Relaxed structures: P63/m Si3N4(10-10) on R-3m NaLuS2(10-14)

4 cells of Si3N4(10-10) on 3 of NaLuS2(10-14), with [1-210] along [20-2-1]; the film is strained by +4.2% and −0.1% in the plane and −1.7% along its normal. The learned potential PET-MAD placed the film on the substrate, for up to three pairs of terminations. DFT then relaxed up to 6 Å on each side of the interface, with the rest of the substrate held and the rest of the film rigid, and the same atoms of each slab alone.

The interface (21 Lu, 96 N, 21 Na, 42 S and 72 Si atoms), relaxed in r2SCAN+rVV10:
252
Lattice="0 7.9165 0 -11.5945 0 0 0 0 50.4" pbc="T T F"
S -9.658 6.633 6.872
S -5.793 6.633 6.872
S -1.929 6.633 6.872
Na -11.59 4.527 6.989
Na -7.726 4.527 6.989
Na -3.861 4.527 6.989
S -9.66 2.329 7.1
S -5.795 2.329 7.1
S -1.93 2.329 7.1
Lu -11.592 0.44 7.2
Lu -7.728 0.44 7.2
Lu -3.863 0.44 7.2
S -11.593 0.579 9.769
S -7.728 0.579 9.769
S -3.864 0.579 9.769
Lu -9.661 2.466 9.773
Lu -5.797 2.466 9.773
Lu -1.932 2.466 9.773
Na -9.662 6.378 9.753
Na -5.797 6.378 9.753
Na -1.933 6.378 9.753
S -7.729 4.301 9.869
S -3.864 4.301 9.869
S 0 4.301 9.869
S -9.662 2.478 12.468
S -5.797 2.478 12.468
S -1.932 2.478 12.468
Na -7.73 0.369 12.556
Na -3.865 0.369 12.556
Na 0 0.369 12.556
Lu -7.73 4.328 12.556
Lu -3.865 4.328 12.556
Lu 0 4.328 12.556
S -9.662 6.177 12.644
S -5.797 6.177 12.644
S -1.932 6.177 12.644
S -7.73 4.365 15.232
S -3.865 4.365 15.232
S 0 4.365 15.232
Na -9.662 2.256 15.32
Na -5.797 2.256 15.32
Na -1.932 2.256 15.32
Lu -9.662 6.214 15.32
Lu -5.797 6.214 15.32
Lu -1.932 6.214 15.32
S -7.73 0.148 15.409
S -3.865 0.148 15.409
S 0 0.148 15.409
S -9.662 6.252 17.997
S -5.797 6.252 17.997
S -1.932 6.252 17.997
Lu -7.73 0.185 18.085
Lu -3.865 0.185 18.085
Lu 0 0.185 18.085
Na -7.73 4.143 18.085
Na -3.865 4.143 18.085
Na 0 4.143 18.085
S -9.662 2.034 18.173
S -5.797 2.034 18.173
S -1.932 2.034 18.173
S -7.724 0.184 20.702
S -3.864 0.172 20.728
S -0.004 0.184 20.702
Lu -9.661 2.086 20.838
Na -9.661 5.943 20.831
Na -5.81 5.937 20.837
Na -1.917 5.937 20.837
Lu -5.776 2.094 20.862
Lu -1.951 2.094 20.862
S -7.724 3.865 21.184
S -0.003 3.865 21.185
S -3.863 3.899 21.282
S -5.794 1.746 23.447
S -1.93 1.744 23.446
S -9.659 1.799 23.424
Na -11.562 7.732 23.36
Na -7.756 7.733 23.36
Na -3.862 7.601 23.468
S -9.657 5.621 23.876
Lu -11.587 3.413 24.105
Lu -7.733 3.415 24.102
S -6.014 5.644 24.088
S -1.705 5.645 24.091
Lu -3.861 3.243 24.411
Si -9.654 6.263 25.953
Si -6.658 6.325 26.065
Si -1.056 6.325 26.067
N -11.145 2.628 26.165
N -8.162 2.628 26.164
N -5.241 2.754 26.195
N -2.471 2.756 26.194
N -9.653 0.069 26.306
N -6.748 0.139 26.295
N -0.964 0.14 26.294
N -3.856 0.207 26.355
N -11.16 5.526 26.503
N -8.149 5.525 26.502
Si -11.088 1.023 26.766
Si -8.218 1.022 26.766
Si -5.347 1.145 26.77
Si -2.365 1.146 26.769
Si -3.856 6.496 26.813
N -5.283 5.657 26.919
N -2.428 5.659 26.923
Si -11.114 3.9 27.295
Si -8.194 3.9 27.294
Si -5.3 3.918 27.422
Si -2.413 3.918 27.423
N -9.653 3.924 28.223
N -6.777 3.867 28.284
N -3.856 3.868 28.346
N -0.936 3.866 28.285
N -11.096 1.043 28.54
N -8.209 1.043 28.54
N -5.315 1.067 28.54
N -2.397 1.067 28.54
Si -9.653 1.046 29.509
Si -6.766 1.051 29.511
Si -3.856 1.069 29.505
Si -0.945 1.051 29.511
Si -9.653 4.087 29.944
Si -6.768 4.08 29.987
Si -3.856 4.081 30.036
Si -0.943 4.08 29.988
N -11.095 4.968 30.388
N -8.211 4.968 30.388
N -5.314 4.961 30.411
N -2.397 4.961 30.411
N -3.855 7.458 30.423
N -9.652 7.469 30.462
N -6.752 7.467 30.454
N -0.959 7.467 30.454
N -6.756 2.444 30.593
N -3.856 2.439 30.604
N -0.955 2.444 30.593
N -9.653 2.454 30.578
Si -11.102 6.623 30.971
Si -8.203 6.623 30.971
Si -5.304 6.623 30.971
Si -2.406 6.623 30.971
Si -9.654 2.269 32.312
Si -6.755 2.269 32.312
Si -3.856 2.269 32.312
Si -0.958 2.269 32.312
N -11.102 6.419 32.691
N -8.204 6.419 32.691
N -5.305 6.419 32.691
N -2.406 6.419 32.691
N -11.103 1.417 32.795
N -8.204 1.417 32.795
N -5.306 1.417 32.795
N -2.407 1.417 32.795
N -9.653 3.912 32.94
N -6.754 3.912 32.94
N -3.855 3.912 32.94
N -0.957 3.912 32.94
Si -11.102 4.797 33.359
Si -8.203 4.797 33.359
Si -5.305 4.797 33.359
Si -2.406 4.797 33.359
Si -11.103 7.834 33.722
Si -8.205 7.834 33.722
Si -5.306 7.834 33.722
Si -2.407 7.834 33.722
N -9.654 7.839 34.669
N -6.755 7.839 34.669
N -3.857 7.839 34.669
N -0.958 7.839 34.669
N -11.102 5.009 35.08
N -8.204 5.009 35.08
N -5.305 5.009 35.08
N -2.406 5.009 35.08
Si -9.653 5.013 36.026
Si -6.754 5.013 36.026
Si -3.856 5.013 36.026
Si -0.957 5.013 36.026
Si -9.654 0.135 36.391
Si -6.755 0.135 36.391
Si -3.857 0.135 36.391
Si -0.958 0.135 36.391
N -11.104 1.02 36.81
N -8.205 1.02 36.81
N -5.306 1.02 36.81
N -2.408 1.02 36.81
N -9.652 3.517 36.956
N -6.754 3.517 36.956
N -3.855 3.517 36.956
N -0.956 3.517 36.956
N -9.654 6.429 37.057
N -6.755 6.429 37.057
N -3.856 6.429 37.057
N -0.958 6.429 37.057
Si -11.102 2.664 37.437
Si -8.203 2.664 37.437
Si -5.304 2.664 37.437
Si -2.406 2.664 37.437
Si -9.654 6.227 38.778
Si -6.755 6.227 38.778
Si -3.856 6.227 38.778
Si -0.958 6.227 38.778
N -11.102 2.463 39.166
N -8.204 2.463 39.166
N -5.305 2.463 39.166
N -2.407 2.463 39.166
N -11.103 5.39 39.273
N -8.205 5.39 39.273
N -5.306 5.39 39.273
N -2.407 5.39 39.273
N -9.655 7.875 39.386
N -6.756 7.875 39.386
N -3.857 7.875 39.386
N -0.959 7.875 39.386
Si -11.104 0.833 39.81
Si -8.205 0.833 39.81
Si -5.306 0.833 39.81
Si -2.408 0.833 39.81
Si -11.104 3.887 40.187
Si -8.205 3.887 40.187
Si -5.306 3.887 40.187
Si -2.408 3.887 40.187
N -9.655 3.919 41.131
N -6.756 3.919 41.131
N -3.857 3.919 41.131
N -0.959 3.919 41.131
N -11.103 0.957 41.544
N -8.204 0.957 41.544
N -5.306 0.957 41.544
N -2.407 0.957 41.544
Si -9.654 1.17 42.498
Si -6.755 1.17 42.498
Si -3.856 1.17 42.498
Si -0.958 1.17 42.498
Si -9.653 3.918 42.89
Si -6.755 3.918 42.89
Si -3.856 3.918 42.89
Si -0.957 3.918 42.89
N -11.103 4.907 43.292
N -8.204 4.907 43.292
N -5.306 4.907 43.292
N -2.407 4.907 43.292
Si -11.102 6.553 43.324
Si -8.204 6.553 43.324
Si -5.305 6.553 43.324
Si -2.407 6.553 43.324
N -9.653 7.394 43.336
N -6.755 7.394 43.336
N -3.856 7.394 43.336
N -0.957 7.394 43.336
N -9.653 2.422 43.551
N -6.754 2.422 43.551
N -3.856 2.422 43.551
N -0.957 2.422 43.551

The strained slab of P63/m Si3N4(10-10) alone (96 N and 72 Si atoms), relaxed in r2SCAN+rVV10:
168
Lattice="0 7.9165 0 -11.5945 0 0 0 0 30.72" pbc="T T F"
N -11.101 2.469 6.678
N -8.202 2.469 6.678
N -5.304 2.469 6.678
N -2.405 2.469 6.678
N -11.101 5.407 6.858
N -8.202 5.407 6.858
N -5.304 5.407 6.858
N -2.405 5.407 6.858
Si -9.652 6.252 6.921
Si -6.753 6.252 6.921
Si -3.854 6.252 6.921
Si -0.956 6.252 6.921
N -9.652 7.9 6.956
N -6.753 7.901 6.956
N -3.854 7.901 6.956
N -0.956 7.9 6.956
Si -11.101 0.988 7.339
Si -8.203 0.988 7.339
Si -5.304 0.988 7.339
Si -2.405 0.988 7.339
Si -11.101 3.72 7.714
Si -8.202 3.72 7.714
Si -5.304 3.72 7.714
Si -2.405 3.72 7.714
N -9.652 3.964 8.675
N -6.753 3.964 8.675
N -3.854 3.964 8.675
N -0.956 3.964 8.675
N -11.101 0.992 9.103
N -8.202 0.992 9.103
N -5.304 0.992 9.103
N -2.405 0.992 9.103
Si -9.652 1.03 10.045
Si -6.753 1.03 10.045
Si -3.855 1.03 10.045
Si -0.956 1.03 10.045
Si -9.652 4.086 10.408
Si -6.753 4.086 10.408
Si -3.854 4.086 10.408
Si -0.956 4.086 10.408
N -11.101 4.965 10.838
N -8.202 4.965 10.838
N -5.304 4.965 10.838
N -2.405 4.965 10.838
N -9.652 7.451 10.972
N -6.753 7.451 10.972
N -3.854 7.451 10.972
N -0.956 7.451 10.972
N -9.652 2.458 11.068
N -6.753 2.458 11.068
N -3.855 2.458 11.068
N -0.956 2.458 11.068
Si -11.101 6.608 11.457
Si -8.202 6.608 11.457
Si -5.303 6.608 11.457
Si -2.405 6.608 11.457
Si -9.653 2.254 12.798
Si -6.754 2.254 12.798
Si -3.855 2.254 12.798
Si -0.957 2.254 12.798
N -11.101 6.404 13.177
N -8.203 6.404 13.177
N -5.304 6.404 13.177
N -2.405 6.404 13.177
N -11.102 1.403 13.281
N -8.203 1.403 13.281
N -5.305 1.403 13.281
N -2.406 1.403 13.281
N -9.652 3.898 13.426
N -6.753 3.898 13.426
N -3.854 3.898 13.426
N -0.956 3.898 13.426
Si -11.101 4.783 13.845
Si -8.202 4.783 13.845
Si -5.304 4.783 13.845
Si -2.405 4.783 13.845
Si -11.102 7.82 14.208
Si -8.204 7.82 14.208
Si -5.305 7.82 14.208
Si -2.406 7.82 14.208
N -9.653 7.824 15.155
N -6.754 7.824 15.155
N -3.856 7.824 15.155
N -0.957 7.824 15.155
N -11.101 4.995 15.566
N -8.203 4.995 15.566
N -5.304 4.995 15.566
N -2.405 4.995 15.566
Si -9.652 4.999 16.512
Si -6.753 4.999 16.512
Si -3.855 4.999 16.512
Si -0.956 4.999 16.512
Si -9.653 0.121 16.877
Si -6.754 0.121 16.877
Si -3.856 0.121 16.877
Si -0.957 0.121 16.877
N -11.102 1.006 17.296
N -8.204 1.006 17.296
N -5.305 1.006 17.296
N -2.407 1.006 17.296
N -9.651 3.502 17.441
N -6.753 3.502 17.441
N -3.854 3.502 17.441
N -0.955 3.502 17.441
N -9.653 6.414 17.543
N -6.754 6.414 17.543
N -3.855 6.414 17.543
N -0.957 6.414 17.543
Si -11.101 2.65 17.923
Si -8.202 2.65 17.923
Si -5.303 2.65 17.923
Si -2.405 2.65 17.923
Si -9.653 6.213 19.264
Si -6.754 6.213 19.264
Si -3.855 6.213 19.264
Si -0.957 6.213 19.264
N -11.101 2.449 19.651
N -8.203 2.449 19.651
N -5.304 2.449 19.651
N -2.406 2.449 19.651
N -11.102 5.375 19.759
N -8.204 5.375 19.759
N -5.305 5.375 19.759
N -2.406 5.375 19.759
N -9.653 7.861 19.872
N -6.755 7.861 19.872
N -3.856 7.861 19.872
N -0.958 7.861 19.872
Si -11.102 0.819 20.296
Si -8.204 0.819 20.296
Si -5.305 0.819 20.296
Si -2.407 0.819 20.296
Si -11.103 3.873 20.672
Si -8.204 3.873 20.672
Si -5.306 3.873 20.672
Si -2.407 3.873 20.672
N -9.653 3.905 21.617
N -6.755 3.905 21.617
N -3.856 3.905 21.617
N -0.958 3.905 21.617
N -11.102 0.943 22.03
N -8.204 0.943 22.03
N -5.305 0.943 22.03
N -2.406 0.943 22.03
Si -9.653 1.155 22.984
Si -6.754 1.155 22.984
Si -3.855 1.155 22.984
Si -0.957 1.155 22.984
Si -9.652 3.903 23.376
Si -6.754 3.903 23.376
Si -3.855 3.903 23.376
Si -0.956 3.903 23.376
N -11.102 4.892 23.778
N -8.203 4.892 23.778
N -5.305 4.892 23.778
N -2.406 4.892 23.778
Si -11.101 6.539 23.81
Si -8.203 6.539 23.81
Si -5.304 6.539 23.81
Si -2.406 6.539 23.81
N -9.652 7.38 23.822
N -6.753 7.38 23.822
N -3.855 7.38 23.822
N -0.956 7.38 23.822
N -9.652 2.408 24.037
N -6.753 2.408 24.037
N -3.855 2.408 24.037
N -0.956 2.408 24.037
